Monoclinic CaHOAt from first principles

The starting structure is a guess, made by putting other elements into another crystal's structure, with its cell estimated from like compounds, by learned potentials and a fit to DFT's volumes.

The geometry is from HSE06 (620 eV cutoff) under symmetry constraints. Values from r2SCAN, the machine-learned potential PET-MAD-S 1.6 and r2SCAN+D3(BJ) follow a separate relaxation.

Computing times, on virtual CPUs of a shared AMD EPYC server
Method | k-points | One run
HSE06 | 6×6×4 | 60 s on 6 CPUs
r2SCAN | 6×6×4 | 70 s on 1 CPU
r2SCAN+D3(BJ) | 6×6×4 | 35 s on 1 CPU
HSE03 | 4×4×2 | 55 s on 2 CPUs
PET-MAD-S 1.6 | n/a | under 1 s on 1 CPU
One run is the wall time to compute the 8-atom cell from scratch, at fixed geometry with those k-points, plus any analysis of its bands, orbitals and charges, which differs between methods. Semilocal runs correct the energies, forces and stresses of HSE03 for a coarse k-mesh, and a single run's time leaves them out.

Spin-orbit coupling splits the 6p bands of At by 2 eV or more, so the gaps, masses and densities of states of a method without it are rough.

{"space_group": "C2/m (No. 12)", "abc_angstrom": [12.804, 4.16, 7.284], "angles": [90, 109.58, 90], "sites": [["H", "4i", 0.5915, 0, 0.355], ["O", "4i", 0.3295, 0, 0.6182], ["Ca", "4i", 0.221, 0, 0.2909], ["At", "4i", 0.0972, 0, 0.8103]]}

Ca has 3 At at 3.32 to 3.38 and 3 O at 2.32 to 2.34 Å.

At 0 K, HSE06 finds no imaginary vibration at the zone centre.

Property | Method and value
Band gap (eV) | HSE06 gives 3.34, r2SCAN gives 3.18, r2SCAN+D3(BJ) gives 3.28
Formation energy (eV/atom) | HSE06 gives −1.977, r2SCAN gives −2.013, r2SCAN+D3(BJ) gives −2.031
Volume per atom (Å³) | HSE06 gives 22.85, r2SCAN gives 22.39, PET-MAD-S 1.6 gives 22.75, r2SCAN+D3(BJ) gives 21.80
Mean static permittivity | r2SCAN+D3(BJ) gives 8.0
Bulk modulus (GPa) | PET-MAD-S 1.6 gives 24
Harmonic-mean electron mass (m_e) | r2SCAN gives 0.261, r2SCAN+D3(BJ) gives 0.258

In HSE06 the gap is indirect.